Relaxed surfaces of MgHg3S4 (I-42m)

Miller indices refer to the conventional cell with roughly a = 5.8 Å, c = 11.7 Å. A slab's termination, or an adsorbate's site, needn't be the most stable one. Unless it was free, the lattice is the bulk crystal's, which may come from another functional.

A (001) slab (9 Hg, 3 Mg and 12 S atoms), relaxed in r2SCAN+rVV10:
24
Lattice="5.8297 0 0 0 5.8297 0 0 0 31.7977" pbc="T T F"
Hg 0 2.915 8.387
S 4.134 1.332 8.582
S 1.696 4.498 8.582
Hg 0 0 10.049
Mg 2.915 2.915 10.056
S 1.486 1.529 11.486
S 4.343 4.301 11.486
Hg 2.915 0 12.94
Hg 0 2.915 13.035
S 4.408 1.393 14.488
S 1.422 4.437 14.488
Mg 0 0 15.899
Hg 2.915 2.915 15.899
S 1.422 1.393 17.309
S 4.408 4.437 17.309
Hg 0 2.915 18.763
Hg 2.915 0 18.857
S 4.343 1.529 20.312
S 1.486 4.301 20.312
Hg 0 0 21.748
Mg 2.915 2.915 21.742
S 1.696 1.332 23.216
S 4.134 4.498 23.216
Hg 0 2.915 23.41

A (001) slab (9 Hg, 3 Mg and 12 S atoms), relaxed in r2SCAN+rVV10 with the first 12 atoms held:
24
Lattice="5.8297 0 0 0 5.8297 0 0 0 30.3878" pbc="T T F"
S 4.322 1.507 11.576
S 1.507 4.322 11.576
Hg 0 0 12.986
Mg 2.915 2.915 12.986
S 1.507 1.507 14.396
S 4.322 4.322 14.396
Hg 2.915 0 15.899
Hg 0 2.915 15.899
S 4.422 1.408 17.402
S 1.408 4.422 17.402
Mg 0 0 18.812
Hg 2.915 2.915 18.812
Hg 2.915 2.915 5.644
Mg 0 0 8.291
S 1.61 1.61 8.519
S 4.219 4.219 8.519
Hg 2.915 0 10.048
Hg 0 2.915 10.048
S 1.377 1.377 20.208
S 4.453 4.453 20.208
Hg 2.915 0 21.741
Hg 0 2.915 21.741
S 3.652 2.178 23.096
S 2.178 3.652 23.096
